Relaxed structures from a DFT study of these cases:
- a 2-atom Ti cluster on monolayer WSe2
- a single Ti adatom on monolayer WSe2
- a 3-atom Ti cluster on monolayer WSe2
- a 4-atom Ti cluster on monolayer WSe2
- a 5-atom Ti cluster on monolayer WSe2
- a 6-atom Ti cluster on monolayer WSe2

They can include metastable forms and reference structures, such as a clean host or a free molecule. Learned potentials proposed many of the starting structures, and made any amorphous part.

A slab (Se32Ti3W16, net moment 4 μB), relaxed in PBEsol:
51
Lattice="13.0828 0 0 6.5414 11.33 0 0 0 21.6103" pbc="T T F"
Se 6.536 3.773 1.941
Se 13.088 3.774 1.941
Se 1.636 0.947 1.962
Se 4.905 0.947 1.962
Se 8.173 0.94 1.954
Se 11.45 0.939 1.953
Se 3.271 3.768 1.963
Se 9.812 3.769 1.958
Se 4.902 6.608 1.955
Se 8.173 6.614 1.956
Se 11.451 6.614 1.957
Se 14.721 6.608 1.955
Se 6.545 9.443 1.96
Se 9.813 9.443 1.963
Se 13.079 9.443 1.962
Se 16.353 9.442 1.967
W 3.271 0.002 3.636
W 6.542 0.002 3.635
W 9.812 0.01 3.632
W 13.082 0.001 3.634
W 4.912 2.835 3.634
W 8.157 2.832 3.618
W 11.467 2.831 3.616
W 14.712 2.834 3.634
W 3.271 5.659 3.631
W 6.536 5.651 3.621
W 9.812 5.667 3.62
W 13.088 5.651 3.622
W 4.912 8.493 3.634
W 8.177 8.506 3.636
W 11.447 8.505 3.638
W 14.712 8.493 3.635
Se 1.634 0.946 5.309
Se 4.907 0.946 5.309
Se 8.175 0.95 5.304
Se 11.449 0.95 5.304
Se 3.271 3.773 5.306
Se 6.562 3.783 5.324
Se 9.813 3.781 5.349
Se 13.063 3.781 5.323
Se 4.907 6.602 5.305
Se 8.172 6.604 5.303
Se 11.452 6.603 5.306
Se 14.717 6.602 5.305
Se 6.538 9.447 5.312
Se 13.086 9.447 5.313
Se 16.354 9.443 5.3
Se 9.812 9.45 5.316
Ti 8.601 5.093 7.426
Ti 10.966 5.091 7.431
Ti 9.773 6.339 8.992

A slab (Se32Ti3W16, net moment 4 μB), relaxed in rev-vdW-DF2:
51
Lattice="13.2181 0 0 6.609 11.4472 0 0 0 21.8338" pbc="T T F"
Se 11.569 0.95 1.984
Se 1.653 0.955 1.99
Se 4.957 0.956 1.991
Se 8.258 0.95 1.985
Se 3.305 3.809 1.991
Se 6.603 3.813 1.968
Se 9.913 3.806 1.991
Se 13.225 3.813 1.969
Se 4.953 6.676 1.985
Se 8.257 6.681 1.985
Se 11.57 6.681 1.986
Se 14.873 6.676 1.986
Se 6.61 9.542 1.989
Se 9.914 9.541 1.99
Se 13.216 9.542 1.99
Se 16.522 9.541 1.997
W 0 0.001 3.672
W 3.304 0.001 3.672
W 6.609 0.001 3.673
W 9.914 0.011 3.671
W 4.963 2.864 3.67
W 8.237 2.863 3.657
W 11.589 2.861 3.656
W 14.865 2.863 3.67
W 3.304 5.718 3.669
W 6.602 5.706 3.659
W 9.914 5.726 3.659
W 13.224 5.708 3.661
W 4.963 8.582 3.672
W 8.261 8.595 3.67
W 11.566 8.594 3.672
W 14.864 8.582 3.673
Se 8.255 6.673 5.346
Se 11.571 6.672 5.35
Se 16.523 9.541 5.347
Se 1.652 0.956 5.354
Se 4.957 0.956 5.355
Se 8.259 0.96 5.351
Se 11.569 0.96 5.351
Se 3.304 3.812 5.352
Se 6.623 3.82 5.371
Se 9.915 3.822 5.397
Se 13.205 3.819 5.369
Se 4.958 6.671 5.352
Se 14.87 6.671 5.352
Se 6.607 9.544 5.358
Se 9.913 9.546 5.36
Se 13.22 9.544 5.359
Ti 8.69 5.159 7.524
Ti 11.073 5.155 7.532
Ti 9.868 6.396 9.112

A slab (Se32Ti4W16, net moment 4 μB), relaxed in r2SCAN+rVV10:
52
Lattice="13.1976 0 0 6.5988 11.4295 0 0 0 21.8" pbc="T T F"
Se 4.96 0.947 2.001
Se 1.616 0.969 1.977
Se 8.266 0.965 1.979
Se 11.539 0.965 1.983
Se 3.269 3.828 1.982
Se 6.593 3.808 2.002
Se 9.917 3.809 2.011
Se 4.96 6.669 1.961
Se 8.255 6.662 2.002
Se 11.558 6.65 2.007
Se 14.833 6.67 1.981
Se 6.603 9.514 1.964
Se 9.898 9.535 2.005
Se 13.193 9.502 1.979
Se 16.494 9.529 1.96
Se 13.25 3.781 2.083
W 3.242 0.047 3.627
W 4.888 2.885 3.627
W 16.5 5.762 3.632
W 14.863 8.578 3.645
W 18.138 8.575 3.63
W 13.263 11.389 3.628
W 16.5 11.414 3.647
W 19.759 11.404 3.635
W 1.757 2.789 3.7
W 8.255 2.849 3.659
W 11.54 2.824 3.684
W 6.578 5.726 3.653
W 9.904 5.712 3.675
W 13.22 5.744 3.684
W 8.228 8.581 3.653
W 11.56 8.561 3.658
Se 4.968 0.944 5.25
Se 11.532 0.923 5.33
Se 6.586 3.797 5.334
Se 9.899 3.809 5.338
Se 4.951 6.697 5.314
Se 8.238 6.673 5.319
Se 11.547 6.666 5.346
Se 14.866 6.7 5.328
Se 6.574 9.503 5.311
Se 9.906 9.545 5.329
Se 16.504 9.521 5.315
Se 8.282 0.959 5.354
Se 13.243 3.787 5.35
Se 13.209 9.485 5.354
Se 1.482 0.82 5.511
Se 3.329 4.024 5.505
Ti 3.409 0.305 6.925
Ti 4.729 2.62 6.924
Ti 6.43 0.083 7.022
Ti 2.008 2.653 6.957

A slab (Se32Ti4W16, net moment 4 μB), relaxed in r2SCAN+rVV10:
52
Lattice="13.1976 0 0 6.5988 11.4295 0 0 0 21.8" pbc="T T F"
Se 8.256 0.949 2.001
Se 11.556 0.938 2.01
Se 1.635 0.956 1.978
Se 4.96 0.957 1.96
Se 3.296 3.812 1.96
Se 6.601 3.798 1.961
Se 9.898 3.821 2.004
Se 13.195 3.788 1.979
Se 4.938 6.678 1.978
Se 8.217 6.682 1.979
Se 11.559 6.66 2.002
Se 14.864 6.681 1.98
Se 9.87 9.544 1.98
Se 13.188 9.52 2.003
Se 16.514 9.525 2.01
Se 6.647 9.496 2.076
W 3.303 0.047 3.632
W 1.664 2.861 3.646
W 4.943 2.861 3.632
W 3.302 5.7 3.646
W 6.56 5.688 3.632
W 13.263 5.676 3.629
W 9.846 5.759 3.629
W 11.485 8.596 3.629
W 0.027 0.023 3.682
W 6.578 0.012 3.652
W 8.228 2.869 3.653
W 11.558 2.855 3.66
W 4.943 8.537 3.682
W 8.353 8.511 3.696
W 14.854 8.565 3.66
W 16.502 11.427 3.676
Se 1.668 0.98 5.331
Se 4.953 0.983 5.314
Se 8.236 0.96 5.321
Se 11.55 0.952 5.339
Se 3.306 3.806 5.314
Se 6.575 3.791 5.314
Se 9.902 3.83 5.335
Se 4.934 6.637 5.331
Se 11.569 6.655 5.264
Se 13.182 9.512 5.335
Se 16.499 9.523 5.339
Se 13.211 3.769 5.36
Se 14.886 6.675 5.359
Se 6.642 9.499 5.352
Se 8.081 6.54 5.498
Se 9.925 9.734 5.498
Ti 9.989 6.026 6.928
Ti 11.323 8.339 6.928
Ti 13.057 5.793 6.997
Ti 8.604 8.367 6.962

A slab (Se32Ti4W16, net moment 2 μB), relaxed in r2SCAN+rVV10:
52
Lattice="13.1976 0 0 6.5988 11.4295 0 0 0 21.8" pbc="T T F"
Se 8.249 0.952 1.947
Se 4.939 0.932 1.955
Se 11.557 0.932 1.955
Se 1.65 0.993 2.047
Se 3.303 3.81 2.011
Se 6.609 3.829 1.959
Se 9.889 3.828 1.958
Se 13.189 3.805 2.007
Se 4.918 6.649 2.046
Se 11.582 6.648 2.045
Se 8.248 6.672 2.012
Se 14.85 6.67 2.011
Se 6.603 9.523 2.015
Se 9.893 9.522 2.013
Se 13.178 9.524 1.956
Se 16.518 9.524 1.958
W 6.601 0.001 3.623
W 9.896 0.001 3.624
W 5 2.821 3.615
W 11.495 2.82 3.617
W 8.249 2.853 3.622
W 14.847 8.634 3.617
W 3.328 0.011 3.665
W 13.168 0.012 3.666
W 14.844 2.942 3.685
W 6.605 5.69 3.667
W 9.892 5.69 3.666
W 13.265 5.671 3.683
W 16.435 5.679 3.69
W 8.249 8.571 3.684
W 11.569 8.591 3.665
W 18.125 8.591 3.668
Se 4.982 0.943 5.315
Se 11.514 0.943 5.318
Se 8.248 0.952 5.287
Se 6.622 3.783 5.311
Se 9.875 3.784 5.312
Se 8.249 6.654 5.338
Se 6.587 9.533 5.335
Se 9.91 9.532 5.335
Se 13.207 9.557 5.314
Se 16.485 9.557 5.315
Se 1.649 0.98 5.351
Se 3.457 3.718 5.44
Se 13.043 3.722 5.437
Se 4.932 6.66 5.354
Se 11.568 6.657 5.35
Se 14.845 6.841 5.44
Ti 14.852 3.193 6.957
Ti 16.207 5.547 6.981
Ti 13.476 5.558 6.983
Ti 14.863 4.892 9.067

A slab (Se32Ti4W16, net moment 2 μB), relaxed in r2SCAN+rVV10:
52
Lattice="13.1976 0 0 6.5988 11.4295 0 0 0 21.8" pbc="T T F"
Se 13.198 3.81 1.947
Se 4.953 0.95 2.017
Se 8.243 0.949 2.016
Se 1.673 0.953 1.956
Se 11.525 0.953 1.955
Se 3.311 3.79 1.956
Se 6.598 3.844 2.042
Se 9.887 3.789 1.955
Se 4.946 6.665 2.014
Se 8.251 6.665 2.014
Se 11.56 6.687 1.956
Se 14.835 6.687 1.956
Se 6.599 9.528 2.014
Se 9.868 9.507 2.044
Se 13.197 9.53 2.017
Se 16.527 9.507 2.043
W 13.197 0.067 3.613
W 11.549 2.858 3.622
W 14.846 2.859 3.623
W 9.956 5.681 3.613
W 13.198 5.713 3.623
W 16.44 5.682 3.614
W 3.278 0.015 3.668
W 6.599 0 3.686
W 9.92 0.015 3.667
W 4.925 2.869 3.668
W 8.272 2.869 3.667
W 6.599 5.781 3.689
W 5.007 8.539 3.689
W 8.19 8.538 3.689
W 11.55 8.546 3.668
W 14.846 8.545 3.668
Se 1.638 0.986 5.314
Se 4.936 0.96 5.337
Se 8.262 0.96 5.335
Se 11.559 0.985 5.314
Se 3.265 3.803 5.315
Se 9.932 3.803 5.314
Se 13.197 3.81 5.285
Se 11.571 6.641 5.314
Se 14.825 6.641 5.315
Se 13.198 9.509 5.337
Se 6.599 3.83 5.359
Se 4.797 6.58 5.427
Se 8.401 6.579 5.428
Se 9.88 9.514 5.358
Se 16.515 9.514 5.359
Se 6.598 9.701 5.428
Ti 6.599 6.08 6.978
Ti 5.265 8.39 6.977
Ti 7.932 8.389 6.979
Ti 6.601 7.62 9.111

A slab (Se32Ti4W16, net moment 4 μB), relaxed in PBEsol:
52
Lattice="13.0828 0 0 6.5414 11.33 0 0 0 21.6103" pbc="T T F"
Se 1.617 0.955 1.935
Se 4.919 0.951 1.917
Se 3.264 3.781 1.924
Se 6.542 3.762 1.917
Se 13.077 3.76 1.942
Se 4.888 6.62 1.935
Se 8.15 6.625 1.94
Se 14.729 6.622 1.943
Se 9.785 9.457 1.939
Se 8.184 0.94 1.964
Se 11.457 0.928 1.971
Se 9.813 3.777 1.955
Se 11.461 6.601 1.98
Se 6.587 9.415 2.03
Se 13.083 9.441 1.955
Se 16.372 9.441 1.971
W 0.03 0.019 3.65
W 6.517 0.007 3.62
W 3.273 0.05 3.593
W 1.645 2.84 3.619
W 4.899 2.837 3.6
W 8.159 2.85 3.62
W 11.454 2.831 3.628
W 6.499 5.638 3.593
W 13.155 5.623 3.608
W 3.269 5.653 3.619
W 9.754 5.678 3.602
W 4.904 8.462 3.65
W 11.406 8.542 3.602
W 14.723 8.492 3.628
W 16.359 11.327 3.644
W 8.268 8.445 3.665
Se 11.458 6.603 5.218
Se 11.452 0.941 5.315
Se 1.657 0.969 5.31
Se 4.906 0.973 5.291
Se 8.161 0.953 5.293
Se 3.275 3.774 5.295
Se 6.517 3.762 5.291
Se 9.817 3.783 5.327
Se 4.895 6.578 5.31
Se 6.585 9.416 5.337
Se 13.08 9.434 5.326
Se 16.359 9.439 5.315
Se 13.087 3.723 5.358
Se 8.014 6.481 5.434
Se 14.766 6.632 5.358
Se 9.842 9.647 5.435
Ti 12.962 5.734 6.869
Ti 9.888 5.975 6.886
Ti 8.556 8.278 6.902
Ti 11.216 8.277 6.886

A slab (Se32Ti4W16, net moment 4 μB), relaxed in rev-vdW-DF2:
52
Lattice="13.2181 0 0 6.609 11.4472 0 0 0 21.8338" pbc="T T F"
Se 4.967 0.96 1.947
Se 6.609 3.804 1.947
Se 11.576 0.938 1.998
Se 1.636 0.964 1.965
Se 8.267 0.95 1.991
Se 3.298 3.819 1.954
Se 9.914 3.815 1.984
Se 13.212 3.8 1.97
Se 4.94 6.686 1.966
Se 8.233 6.69 1.971
Se 11.575 6.672 2.009
Se 14.881 6.691 1.97
Se 13.219 9.539 1.984
Se 16.541 9.539 1.998
Se 9.888 9.558 1.971
Se 6.657 9.512 2.062
W 3.306 0.05 3.634
W 4.95 2.865 3.638
W 6.567 5.698 3.634
W 9.849 5.735 3.641
W 13.29 5.682 3.642
W 11.524 8.635 3.64
W 0.029 0.021 3.687
W 6.585 0.008 3.656
W 1.66 2.869 3.656
W 8.243 2.878 3.656
W 11.574 2.859 3.665
W 3.302 5.713 3.656
W 4.953 8.55 3.687
W 8.361 8.528 3.705
W 14.877 8.58 3.665
W 16.528 11.444 3.679
Se 4.959 0.983 5.337
Se 8.246 0.963 5.338
Se 3.309 3.813 5.339
Se 6.584 3.799 5.337
Se 11.574 6.673 5.263
Se 1.671 0.981 5.356
Se 11.57 0.95 5.361
Se 9.917 3.817 5.369
Se 13.222 3.768 5.401
Se 4.942 6.648 5.356
Se 14.914 6.698 5.401
Se 6.652 9.514 5.376
Se 13.219 9.536 5.369
Se 16.528 9.538 5.361
Se 8.107 6.551 5.494
Se 9.946 9.737 5.494
Ti 13.064 5.812 6.973
Ti 10.007 6.045 6.973
Ti 8.682 8.343 7.005
Ti 11.334 8.345 6.971

A slab (Se32Ti4W16, net moment 2 μB), relaxed in PBEsol:
52
Lattice="13.0828 0 0 6.5414 11.33 0 0 0 21.6103" pbc="T T F"
Se 4.895 0.923 1.913
Se 8.177 0.944 1.907
Se 11.458 0.924 1.913
Se 6.553 3.798 1.914
Se 9.8 3.798 1.914
Se 13.06 9.443 1.912
Se 16.376 9.443 1.913
Se 1.636 0.979 2.001
Se 3.271 3.776 1.979
Se 13.082 3.776 1.979
Se 4.877 6.591 2.002
Se 8.176 6.612 1.979
Se 11.478 6.591 2.002
Se 14.718 6.61 1.98
Se 6.546 9.439 1.977
Se 9.808 9.44 1.977
W 3.295 0.015 3.635
W 6.543 0.001 3.59
W 9.811 0.001 3.59
W 13.058 0.015 3.634
W 4.965 2.798 3.581
W 8.177 2.831 3.59
W 11.388 2.798 3.582
W 6.54 5.637 3.637
W 9.814 5.637 3.637
W 11.473 8.511 3.633
W 17.963 8.511 3.634
W 14.718 8.567 3.582
W 14.718 2.889 3.663
W 13.133 5.636 3.664
W 16.304 5.636 3.664
W 8.177 8.497 3.653
Se 4.94 0.938 5.293
Se 8.177 0.945 5.262
Se 11.414 0.937 5.293
Se 1.635 0.959 5.339
Se 6.564 3.749 5.293
Se 9.789 3.75 5.294
Se 4.891 6.603 5.34
Se 8.177 6.593 5.311
Se 11.463 6.603 5.34
Se 9.828 9.45 5.309
Se 6.526 9.45 5.309
Se 13.093 9.474 5.293
Se 16.343 9.474 5.293
Se 3.43 3.684 5.391
Se 12.923 3.684 5.391
Se 14.718 6.795 5.391
Ti 14.718 3.183 6.926
Ti 13.388 5.489 6.924
Ti 16.048 5.489 6.925
Ti 14.719 4.724 9.015

A slab (Se32Ti4W16, net moment 2 μB), relaxed in rev-vdW-DF2:
52
Lattice="13.2181 0 0 6.609 11.4472 0 0 0 21.8338" pbc="T T F"
Se 4.947 0.934 1.942
Se 11.576 0.934 1.942
Se 8.261 0.954 1.935
Se 6.621 3.835 1.942
Se 9.902 3.835 1.942
Se 13.196 9.54 1.942
Se 16.545 9.54 1.942
Se 1.652 0.989 2.031
Se 3.306 3.815 2.01
Se 13.216 3.814 2.01
Se 4.926 6.66 2.032
Se 8.261 6.682 2.006
Se 11.597 6.66 2.032
Se 14.87 6.679 2.01
Se 6.613 9.537 2.005
Se 9.91 9.536 2.005
W 6.611 0.001 3.627
W 9.912 0.001 3.627
W 5.017 2.826 3.619
W 11.505 2.826 3.619
W 8.261 2.86 3.627
W 14.87 8.656 3.619
W 3.33 0.014 3.671
W 13.192 0.014 3.671
W 14.87 2.923 3.702
W 6.609 5.695 3.672
W 9.913 5.695 3.672
W 13.271 5.692 3.702
W 16.47 5.693 3.702
W 8.261 8.585 3.689
W 11.591 8.601 3.672
W 18.15 8.6 3.672
Se 4.991 0.946 5.338
Se 11.531 0.945 5.338
Se 8.261 0.954 5.306
Se 6.633 3.789 5.338
Se 9.889 3.79 5.338
Se 13.229 9.574 5.338
Se 16.512 9.574 5.338
Se 1.653 0.968 5.382
Se 3.462 3.724 5.446
Se 13.06 3.724 5.445
Se 4.945 6.67 5.383
Se 8.261 6.661 5.355
Se 11.579 6.67 5.383
Se 14.87 6.861 5.445
Se 6.595 9.548 5.355
Se 9.928 9.548 5.355
Ti 14.87 3.23 7.005
Ti 13.536 5.54 7.003
Ti 16.204 5.54 7.005
Ti 14.871 4.774 9.112

A slab (Se32Ti5W16, net moment 4 μB), relaxed in r2SCAN+rVV10:
53
Lattice="13.1976 0 0 6.5988 11.4295 0 0 0 21.8" pbc="T T F"
Se 14.868 6.677 1.936
Se 13.193 9.522 1.94
Se 1.649 0.946 1.975
Se 11.561 0.945 2.012
Se 4.946 0.97 1.983
Se 8.244 0.979 1.951
Se 6.588 3.811 2.026
Se 9.917 3.793 2.037
Se 13.202 3.811 2.011
Se 4.963 6.666 2
Se 8.238 6.669 2.024
Se 11.521 6.666 1.963
Se 9.878 9.511 1.964
Se 16.508 9.511 1.955
Se 3.26 3.8 2.05
Se 6.601 9.572 2.054
W 13.216 5.787 3.607
W 16.473 5.763 3.65
W 11.551 8.578 3.624
W 14.841 8.571 3.617
W 9.892 11.4 3.636
W 13.224 11.414 3.613
W 16.442 11.401 3.615
W 13.237 0.089 3.691
W 4.937 2.848 3.676
W 8.242 2.828 3.671
W 11.587 2.828 3.674
W 14.791 2.78 3.668
W 6.59 5.715 3.691
W 9.912 5.726 3.669
W 8.271 8.584 3.678
W 18.117 8.573 3.659
Se 4.976 0.893 5.288
Se 8.233 0.924 5.317
Se 6.594 3.795 5.347
Se 4.933 6.68 5.338
Se 8.258 6.673 5.341
Se 11.566 6.695 5.306
Se 14.835 6.704 5.313
Se 6.596 9.542 5.348
Se 9.933 9.511 5.324
Se 13.204 9.518 5.284
Se 16.464 9.516 5.303
Se 11.409 0.876 5.408
Se 3.265 3.836 5.37
Se 9.916 3.804 5.358
Se 13.188 3.96 5.376
Se 1.887 0.833 5.562
Ti 13.198 0.255 6.933
Ti 14.646 2.813 6.931
Ti 11.864 2.676 6.991
Ti 4.067 2.028 7.469
Ti 2.383 0.607 8.102

A slab (Se32Ti5W16, net moment 2 μB), relaxed in r2SCAN+rVV10:
53
Lattice="13.1976 0 0 6.5988 11.4295 0 0 0 21.8" pbc="T T F"
Se 6.63 3.835 1.928
Se 4.982 0.916 2
Se 8.226 0.933 2.011
Se 1.637 0.968 1.994
Se 11.525 0.956 1.986
Se 3.269 3.809 2.015
Se 9.919 3.807 1.995
Se 13.217 3.812 2.037
Se 4.951 6.665 1.971
Se 8.249 6.659 1.991
Se 11.566 6.669 2.015
Se 14.834 6.69 2.006
Se 6.592 9.512 1.975
Se 9.902 9.491 1.963
Se 16.487 9.524 1.998
Se 13.196 9.555 2.049
W 5.006 2.877 3.584
W 8.226 2.864 3.625
W 6.582 5.704 3.648
W 16.499 5.754 3.649
W 4.946 8.561 3.649
W 8.247 8.571 3.645
W 9.886 11.385 3.607
W 19.767 11.416 3.633
W 6.607 0.016 3.737
W 1.644 2.837 3.705
W 11.553 2.837 3.672
W 9.899 5.715 3.658
W 13.218 5.731 3.688
W 11.522 8.579 3.672
W 14.859 8.581 3.686
W 16.489 11.413 3.663
Se 1.647 0.857 5.322
Se 11.554 0.933 5.328
Se 6.585 3.785 5.329
Se 9.883 3.809 5.304
Se 4.955 6.667 5.333
Se 8.236 6.665 5.31
Se 11.535 6.669 5.334
Se 6.591 9.511 5.305
Se 9.885 9.526 5.328
Se 16.511 9.523 5.342
Se 4.824 1.046 5.368
Se 8.298 1.012 5.375
Se 13.175 3.824 5.372
Se 3.449 3.868 5.369
Se 14.87 6.668 5.352
Se 13.187 9.49 5.385
Ti 6.559 0.154 7.01
Ti 1.774 2.744 6.968
Ti 4.132 1.311 7.744
Ti 6.148 2.725 7.784
Ti 3.986 3.857 7.817

A slab (Se32Ti5W16, net moment 4 μB), relaxed in r2SCAN+rVV10:
53
Lattice="13.1976 0 0 6.5988 11.4295 0 0 0 21.8" pbc="T T F"
Se 1.66 0.933 1.964
Se 8.253 0.946 1.957
Se 4.946 0.968 2.015
Se 11.558 0.957 1.964
Se 3.304 3.81 1.993
Se 6.625 3.817 1.997
Se 9.915 3.823 1.983
Se 13.185 3.833 1.964
Se 4.972 6.685 1.992
Se 11.527 6.667 2.024
Se 14.853 6.656 2.012
Se 6.622 9.535 1.979
Se 9.888 9.507 2.022
Se 13.181 9.517 1.989
Se 16.49 9.532 1.954
Se 8.194 6.635 2.084
W 6.627 0.001 3.638
W 9.908 0.005 3.629
W 13.197 0.013 3.646
W 8.301 2.835 3.636
W 14.795 2.83 3.612
W 4.981 2.905 3.642
W 11.56 2.851 3.644
W 3.355 5.72 3.633
W 14.859 8.594 3.637
W 18.156 8.631 3.628
W 3.277 0.003 3.666
W 6.49 5.65 3.707
W 9.895 5.677 3.69
W 13.188 5.695 3.669
W 8.214 8.589 3.689
W 11.545 8.571 3.685
Se 4.957 0.946 5.321
Se 8.275 0.932 5.305
Se 1.642 0.966 5.334
Se 11.547 0.953 5.308
Se 3.214 3.757 5.344
Se 9.926 3.777 5.335
Se 13.205 3.796 5.336
Se 11.543 6.659 5.344
Se 14.85 6.678 5.319
Se 9.888 9.526 5.342
Se 13.215 9.534 5.325
Se 6.582 9.561 5.334
Se 16.494 9.553 5.301
Se 8.194 6.639 5.375
Se 6.751 3.685 5.482
Se 4.913 6.85 5.454
Ti 4.89 3.026 6.947
Ti 6.211 5.503 6.987
Ti 3.424 5.577 6.973
Ti 2.272 3.234 7.655
Ti 4.356 4.49 9.002

A slab (Se32Ti5W16), relaxed in r2SCAN+rVV10:
53
Lattice="13.1976 0 0 6.5988 11.4295 0 0 0 21.8" pbc="T T F"
Se 8.248 6.666 1.944
Se 6.592 9.511 1.942
Se 9.905 9.511 1.941
Se 8.249 0.93 1.972
Se 1.65 0.976 1.971
Se 4.92 0.971 1.981
Se 11.577 0.971 1.981
Se 6.577 3.816 1.992
Se 9.921 3.817 1.992
Se 4.918 6.672 1.987
Se 11.578 6.673 1.987
Se 14.847 6.652 2.025
Se 13.204 9.527 2.003
Se 16.49 9.528 2.003
Se 3.306 3.795 2.062
Se 13.19 3.795 2.064
W 6.55 0.03 3.624
W 9.948 0.03 3.625
W 8.249 2.843 3.601
W 6.601 5.761 3.63
W 9.896 5.762 3.63
W 4.972 8.588 3.647
W 8.249 8.574 3.615
W 11.525 8.587 3.647
W 6.629 11.393 3.624
W 9.868 11.393 3.623
W 1.651 2.811 3.698
W 4.985 2.821 3.684
W 11.51 2.819 3.685
W 3.309 5.729 3.697
W 13.187 5.731 3.698
W 14.847 8.566 3.676
Se 1.65 0.901 5.332
Se 8.248 0.923 5.277
Se 4.969 6.694 5.332
Se 8.248 6.702 5.3
Se 11.527 6.696 5.333
Se 6.624 9.506 5.308
Se 9.873 9.506 5.308
Se 13.189 9.545 5.338
Se 16.506 9.545 5.337
Se 3.324 3.797 5.374
Se 13.173 3.797 5.373
Se 6.662 3.918 5.369
Se 9.835 3.919 5.37
Se 14.847 6.674 5.361
Se 4.789 0.847 5.47
Se 11.709 0.846 5.472
Ti 8.25 2.633 6.929
Ti 6.628 0.335 6.98
Ti 9.87 0.337 6.981
Ti 5.304 2.688 6.981
Ti 11.191 2.688 6.982

A slab (Se32Ti5W16, net moment 2 μB), relaxed in r2SCAN+rVV10:
53
Lattice="13.1976 0 0 6.5988 11.4295 0 0 0 21.8" pbc="T T F"
Se 4.942 6.672 1.95
Se 6.609 9.53 1.95
Se 16.498 9.517 1.95
Se 8.255 0.94 1.998
Se 1.654 0.965 1.978
Se 4.946 0.951 2.016
Se 11.566 0.971 1.961
Se 3.333 3.784 2.042
Se 6.591 3.822 1.998
Se 9.858 3.786 2.047
Se 13.2 3.81 2.009
Se 8.273 6.674 1.961
Se 11.549 6.669 2.009
Se 14.839 6.662 1.985
Se 9.911 9.522 1.978
Se 13.192 9.566 2.042
W 3.317 5.745 3.644
W 6.606 5.776 3.621
W 4.958 8.577 3.618
W 8.245 8.577 3.633
W 14.883 8.572 3.644
W 6.601 11.424 3.632
W 16.554 11.405 3.621
W 6.605 0.086 3.682
W 1.643 2.831 3.673
W 5.027 2.819 3.681
W 8.154 2.803 3.666
W 11.557 2.831 3.665
W 9.88 5.736 3.665
W 13.202 5.717 3.672
W 11.521 8.579 3.673
W 9.866 11.411 3.657
Se 1.62 0.932 5.33
Se 11.57 0.932 5.318
Se 3.311 3.826 5.325
Se 9.864 3.791 5.333
Se 13.193 3.805 5.335
Se 4.955 6.699 5.303
Se 8.242 6.696 5.318
Se 11.541 6.665 5.335
Se 14.863 6.676 5.321
Se 6.595 9.523 5.296
Se 9.866 9.509 5.33
Se 13.217 9.527 5.326
Se 16.528 9.514 5.303
Se 8.384 0.851 5.431
Se 6.579 3.978 5.431
Se 4.761 0.844 5.547
Ti 6.601 0.184 6.971
Ti 7.994 2.711 6.998
Ti 5.109 2.767 6.971
Ti 4.444 0.661 8.354
Ti 6.446 1.817 9.068

A slab (Se32Ti5W16, net moment 4 μB), relaxed in r2SCAN+rVV10:
53
Lattice="13.1976 0 0 6.5988 11.4295 0 0 0 21.8" pbc="T T F"
Se 4.963 0.943 1.99
Se 8.259 0.935 2.019
Se 1.653 0.957 1.957
Se 11.526 0.962 1.983
Se 3.299 3.803 1.955
Se 6.606 3.822 2.013
Se 9.889 3.786 1.963
Se 13.184 3.817 1.963
Se 4.922 6.676 1.988
Se 8.246 6.671 1.995
Se 11.561 6.684 1.963
Se 14.825 6.682 1.978
Se 6.581 9.544 1.992
Se 9.886 9.514 2.017
Se 13.216 9.523 2.018
Se 16.556 9.492 2.086
W 3.284 0.023 3.642
W 13.188 0.056 3.634
W 4.926 2.857 3.641
W 11.546 2.872 3.648
W 14.839 2.863 3.624
W 9.948 5.683 3.612
W 13.186 5.709 3.646
W 16.44 5.697 3.628
W 6.564 5.768 3.637
W 8.182 8.574 3.645
W 9.929 0.021 3.689
W 8.273 2.856 3.668
W 5.072 8.503 3.705
W 14.844 8.534 3.687
W 11.559 8.55 3.667
W 13.2 11.426 3.681
Se 1.651 0.987 5.306
Se 4.934 0.961 5.321
Se 8.256 0.951 5.346
Se 11.56 0.99 5.337
Se 3.273 3.794 5.302
Se 6.591 3.808 5.319
Se 9.905 3.824 5.339
Se 13.202 3.808 5.308
Se 14.822 6.638 5.335
Se 11.539 6.652 5.336
Se 9.899 9.532 5.32
Se 13.201 9.516 5.344
Se 8.338 6.617 5.35
Se 16.553 9.489 5.369
Se 4.809 6.545 5.456
Se 6.632 9.72 5.485
Ti 6.655 5.899 6.982
Ti 5.325 8.343 6.987
Ti 8.127 8.438 6.952
Ti 9.255 6.071 7.673
Ti 7.119 7.242 9.012

A slab (Se32Ti5W16, net moment 2 μB), relaxed in r2SCAN+rVV10:
53
Lattice="13.1976 0 0 6.5988 11.4295 0 0 0 21.8" pbc="T T F"
Se 1.65 0.959 1.935
Se 3.317 3.808 1.944
Se 6.614 3.819 1.933
Se 14.849 6.613 1.859
Se 4.969 6.668 1.927
Se 11.553 6.654 1.908
Se 6.619 9.537 1.934
Se 9.882 9.549 1.9
Se 13.192 9.535 1.863
Se 16.531 9.577 1.908
Se 4.987 0.929 1.991
Se 8.229 0.926 2.042
Se 11.553 0.969 1.957
Se 9.905 3.825 1.965
Se 13.189 3.798 1.951
Se 8.271 6.673 1.957
W 14.815 8.538 3.473
W 11.575 8.59 3.535
W 0.009 0.003 3.611
W 9.95 0.013 3.631
W 1.657 2.859 3.608
W 4.984 2.893 3.612
W 8.238 2.91 3.627
W 11.54 2.866 3.634
W 6.61 5.716 3.612
W 9.926 5.742 3.622
W 13.21 5.729 3.572
W 16.498 5.74 3.585
W 4.973 8.577 3.578
W 8.272 8.589 3.607
W 9.88 11.408 3.591
W 13.181 11.277 3.69
Se 16.424 9.445 5.203
Se 1.66 0.954 5.269
Se 4.897 0.973 5.252
Se 8.197 0.993 5.312
Se 11.61 0.983 5.321
Se 3.303 3.84 5.259
Se 6.601 3.832 5.31
Se 9.902 3.84 5.307
Se 13.213 3.842 5.262
Se 4.955 6.682 5.255
Se 8.262 6.691 5.274
Se 11.613 6.732 5.289
Se 14.82 6.702 5.259
Se 6.606 9.523 5.273
Se 9.973 9.529 5.264
Ti 13.28 8.956 5.608
Ti 13.086 11.25 6.798
Ti 16.418 11.307 6.911
Ti 8.124 1.631 7.774
Se 12.859 9.218 8.234
Ti 14.878 10.649 8.732
